Relaxed structures: La2AlAs3

Hydrostatic pressure was applied to La2AlAs3. The atoms and the lattice relaxed at each pressure.

La2AlAs3 (P-6m2), at 0.5 GPa, relaxed in PBEsol (VASP):
{"group": "P-6m2", "cell": {"a": 4.069, "c": 10.551}, "sites": [["Al", "1f", "2/3", "1/3", 0.5], ["As", "1a", 0, 0, 0], ["As", "2h", "1/3", "2/3", 0.3594], ["La", "2i", "2/3", "1/3", 0.1821]]}

La2AlAs3 (P-6m2), at 1 GPa, relaxed in PBEsol (VASP):
{"group": "P-6m2", "cell": {"a": 4.057, "c": 10.535}, "sites": [["Al", "1f", "2/3", "1/3", 0.5], ["As", "1a", 0, 0, 0], ["As", "2h", "1/3", "2/3", 0.3597], ["La", "2i", "2/3", "1/3", 0.1822]]}

La2AlAs3 (P-6m2), at 1.5 GPa, relaxed in PBEsol (VASP):
{"group": "P-6m2", "cell": {"a": 4.046, "c": 10.518}, "sites": [["Al", "1f", "2/3", "1/3", 0.5], ["As", "1a", 0, 0, 0], ["As", "2h", "1/3", "2/3", 0.36], ["La", "2i", "2/3", "1/3", 0.1823]]}

La2AlAs3 (P-6m2), at 2 GPa, relaxed in PBEsol (VASP):
{"group": "P-6m2", "cell": {"a": 4.036, "c": 10.502}, "sites": [["Al", "1f", "2/3", "1/3", 0.5], ["As", "1a", 0, 0, 0], ["As", "2h", "1/3", "2/3", 0.3602], ["La", "2i", "2/3", "1/3", 0.1824]]}
